Relaxed structures: AlSb/GaAs0.0625Sb0.9375 on GaSb(110)

Each layer is strained to the substrate's lattice, and an alloy is one quasirandom cell.

A superlattice of the two layers (Al32As2Ga32Sb62), relaxed in r2SCAN:
128
Lattice="8.6394 0 0 0 12.218 0 0 0 34.7012" pbc="T T T"
Al 4.32 0.001 1.112
Sb 2.163 4.579 1.108
Sb 6.476 4.579 1.108
Al 0 6.114 1.116
Al 4.32 6.129 1.095
Sb 2.162 10.675 1.103
Sb 6.478 10.675 1.103
Al 0 12.214 1.078
Sb 0 1.514 3.278
Sb 4.32 1.515 3.302
Al 2.161 3.058 3.294
Al 6.479 3.058 3.294
Sb 0 7.626 3.306
Sb 4.32 7.626 3.299
Al 2.159 9.166 3.297
Al 6.48 9.166 3.297
Al 0 0.007 5.48
Al 4.32 0.003 5.491
Sb 2.159 4.569 5.487
Sb 6.48 4.569 5.487
Al 0 6.11 5.493
Al 4.32 6.11 5.488
Sb 2.159 10.682 5.486
Sb 6.48 10.682 5.486
Sb 0 1.515 7.679
Sb 4.32 1.517 7.679
Al 2.16 3.056 7.677
Al 6.48 3.056 7.677
Sb 0 7.626 7.679
Sb 4.32 7.626 7.679
Al 2.159 9.168 7.677
Al 6.48 9.168 7.677
Al 0 0.006 9.877
Al 4.32 0.003 9.868
Sb 2.159 4.569 9.867
Sb 6.48 4.569 9.867
Al 0 6.11 9.866
Al 4.32 6.11 9.869
Sb 2.159 10.682 9.867
Sb 6.48 10.682 9.867
Sb 0 1.513 12.081
Sb 4.32 1.515 12.058
Al 2.16 3.057 12.058
Al 6.479 3.056 12.058
Sb 0 7.626 12.054
Sb 4.32 7.627 12.06
Al 2.159 9.166 12.055
Al 6.48 9.166 12.055
Sb 2.163 4.576 14.243
Sb 6.476 4.576 14.243
Al 0 6.112 14.243
Sb 2.162 10.672 14.249
Sb 6.477 10.672 14.249
Al 4.32 12.217 14.247
Al 4.32 6.125 14.259
Al 0 12.211 14.279
Sb 4.32 1.513 16.432
Al 2.158 3.052 16.425
Al 6.481 3.052 16.425
Sb 0 7.624 16.433
Sb 0 1.513 16.478
Sb 4.32 7.624 16.471
Al 2.152 9.174 16.452
Al 6.487 9.174 16.452
Ga 4.32 -0.001 18.609
Sb 2.14 4.555 18.615
Sb 6.499 4.555 18.615
Ga 0 6.104 18.6
Ga 4.32 6.069 18.63
Sb 2.138 10.729 18.621
Sb 6.501 10.73 18.621
Ga 0 0.088 18.729
Sb 4.32 1.535 20.748
Sb 0 7.644 20.743
Sb 4.32 7.64 20.747
Ga 2.161 9.168 20.748
Ga 6.478 9.168 20.748
As 0 1.539 20.766
Ga 2.065 2.977 20.753
Ga 6.575 2.977 20.753
Ga 0 0.08 22.804
Ga 4.32 0 22.891
Sb 2.143 4.563 22.88
Sb 6.496 4.563 22.88
Ga 0 6.109 22.893
Ga 4.32 6.087 22.881
Sb 2.143 10.722 22.879
Sb 6.496 10.722 22.879
Sb 0 1.533 25.042
Sb 4.32 1.534 25.042
Ga 2.155 3.056 25.043
Ga 6.485 3.056 25.043
Sb 0 7.643 25.042
Sb 4.32 7.645 25.041
Ga 2.143 9.19 25.043
Ga 6.497 9.19 25.043
Ga 4.32 -0.001 27.194
Sb 2.143 4.564 27.206
Sb 6.496 4.564 27.206
Ga 0 6.11 27.191
Ga 4.32 6.087 27.202
Sb 2.143 10.722 27.208
Sb 6.496 10.722 27.208
Ga 0 0.08 27.28
As 0 1.538 29.317
Sb 4.32 1.534 29.337
Ga 2.064 2.977 29.335
Ga 6.575 2.977 29.335
Sb 0 7.641 29.342
Sb 4.32 7.639 29.335
Ga 2.161 9.166 29.34
Ga 6.479 9.166 29.34
Ga 0 0.092 31.359
Ga 4.32 0.005 31.483
Sb 2.141 4.557 31.473
Sb 6.499 4.557 31.473
Ga 0 6.107 31.492
Ga 4.32 6.075 31.46
Sb 2.14 10.732 31.464
Sb 6.499 10.732 31.464
Sb 0 1.533 33.595
Sb 4.32 1.535 33.642
Ga 2.157 3.059 33.642
Ga 6.482 3.059 33.642
Sb 0 7.644 33.64
Sb 4.32 7.65 33.6
Ga 2.15 9.182 33.613
Ga 6.49 9.182 33.613
